Relaxed surfaces of CaCu5 (P6/mmm)

Miller indices refer to the conventional cell with roughly a = 5.0 Å, c = 4.0 Å. A slab's termination, or an adsorbate's site, needn't be the most stable one. Unless it was free, the lattice is the bulk crystal's, which may come from another functional.

A (10-10) slab (2 Ca and 10 Cu atoms), relaxed in r2SCAN with the first 6 atoms held:
12
Lattice="3.9895 0 0 0 5.0597 0 0 0 22.323" pbc="T T F"
Cu 0 2.53 6.458
Cu 1.995 1.295 7.075
Cu 1.995 3.765 7.075
Cu 0 0 7.575
Cu 1.995 0 9.181
Ca 0 2.53 9.181
Cu 0 0 10.675
Cu 1.995 1.245 11.376
Cu 1.995 3.815 11.376
Cu 0 2.53 12.088
Cu 1.995 2.53 13.446
Ca 0 0 13.612

A (10-10) slab (2 Ca and 10 Cu atoms), relaxed in r2SCAN with the first 6 atoms held:
12
Lattice="3.9895 0 0 0 5.0597 0 0 0 22.323" pbc="T T F"
Ca 0 0 6.226
Cu 1.995 2.53 6.369
Cu 0 2.53 7.727
Cu 1.995 1.265 8.451
Cu 1.995 3.795 8.451
Cu 0 0 9.181
Cu 1.995 0 10.648
Ca 0 2.53 10.642
Cu 0 0 12.251
Cu 1.995 1.294 12.753
Cu 1.995 3.765 12.753
Cu 0 2.53 13.366

A (10-10) slab with H added as an adsorbate (4 Ca, 20 Cu and 1 H atoms), relaxed in r2SCAN with the first 12 atoms held:
25
Lattice="3.9895 5.0597 0 -3.9895 5.0597 0 0 0 22.323" pbc="T T F"
Cu 0 2.53 6.458
Cu 0 7.589 6.458
Cu -1.995 3.765 7.075
Cu 1.995 3.765 7.075
Cu -1.995 6.354 7.075
Cu 1.995 6.354 7.075
Cu 0 0 7.575
Cu 0 5.06 7.575
Ca 0 2.53 9.181
Cu -1.995 5.06 9.181
Cu 1.995 5.06 9.181
Ca 0 7.589 9.181
Cu -0.008 0.011 10.694
Cu 0.008 5.07 10.694
Cu -1.995 6.35 11.3
Cu -1.995 3.837 11.36
Cu 1.995 6.328 11.368
Cu 1.995 3.857 11.528
Cu -0.004 2.579 12.063
Cu 0.004 7.639 12.063
Cu 1.995 7.588 13.427
Cu -1.995 7.431 13.493
Ca -3.921 5.123 13.653
Ca -0.069 5.123 13.653
H -1.995 6.236 14.584

A (10-10) slab with H added as an adsorbate (4 Ca, 20 Cu and 1 H atoms), relaxed in r2SCAN with the first 12 atoms held:
25
Lattice="3.9895 5.0597 0 -3.9895 5.0597 0 0 0 22.323" pbc="T T F"
Cu 0 2.53 6.458
Cu 0 7.589 6.458
Cu -1.995 3.765 7.075
Cu 1.995 3.765 7.075
Cu -1.995 6.354 7.075
Cu 1.995 6.354 7.075
Cu 0 0 7.575
Cu 0 5.06 7.575
Ca 0 2.53 9.181
Cu -1.995 5.06 9.181
Cu 1.995 5.06 9.181
Ca 0 7.589 9.181
Cu 0.001 0.015 10.698
Cu 0.001 5.045 10.698
Cu -2.013 3.824 11.389
Cu 2.012 3.816 11.403
Cu -1.977 6.303 11.403
Cu 1.977 6.296 11.389
Cu -0.014 2.53 11.991
Cu -0.012 7.589 12.097
Cu 1.977 7.589 13.435
Cu 1.968 2.53 13.486
Ca 0.078 4.963 13.659
Ca -3.911 5.157 13.659
H 1.308 2.53 14.882

A (10-10) slab with S added as an adsorbate (4 Ca, 20 Cu and 1 S atoms), relaxed in r2SCAN with the first 12 atoms held:
25
Lattice="3.9895 5.0597 0 -3.9895 5.0597 0 0 0 22.323" pbc="T T F"
Cu 0 2.53 6.458
Cu 0 7.589 6.458
Cu -1.995 3.765 7.075
Cu 1.995 3.765 7.075
Cu -1.995 6.354 7.075
Cu 1.995 6.354 7.075
Cu 0 0 7.575
Cu 0 5.06 7.575
Ca 0 2.53 9.181
Cu -1.995 5.06 9.181
Cu 1.995 5.06 9.181
Ca 0 7.589 9.181
Cu 0 5.127 10.695
Cu 0 10.052 10.695
Cu -1.941 3.811 11.394
Cu 1.941 3.811 11.394
Cu -2.048 6.309 11.394
Cu 2.048 6.309 11.394
Cu 0 7.589 11.918
Cu 0 2.53 12.242
Cu -1.894 7.589 13.511
Cu 1.894 7.589 13.511
Ca 0 5.061 13.636
Ca 0 10.118 13.636
S 0 7.589 14.791

A (10-10) slab with S added as an adsorbate (4 Ca, 20 Cu and 1 S atoms), relaxed in r2SCAN with the first 12 atoms held:
25
Lattice="3.9895 5.0597 0 -3.9895 5.0597 0 0 0 22.323" pbc="T T F"
Cu 0 2.53 6.458
Cu 0 7.589 6.458
Cu -1.995 3.765 7.075
Cu 1.995 3.765 7.075
Cu -1.995 6.354 7.075
Cu 1.995 6.354 7.075
Cu 0 0 7.575
Cu 0 5.06 7.575
Ca 0 2.53 9.181
Cu -1.995 5.06 9.181
Cu 1.995 5.06 9.181
Ca 0 7.589 9.181
Cu 0 0.02 10.727
Cu 0 5.08 10.727
Cu 1.995 6.339 11.346
Cu -1.995 6.364 11.32
Cu -1.995 3.84 11.366
Cu 1.995 3.866 11.48
Cu -0.002 2.568 12.038
Cu 0.002 7.627 12.037
Cu 1.994 7.523 13.397
Cu -1.995 7.531 13.477
Ca -3.94 5.06 13.801
Ca -0.05 5.06 13.802
S -1.995 6.245 15.214
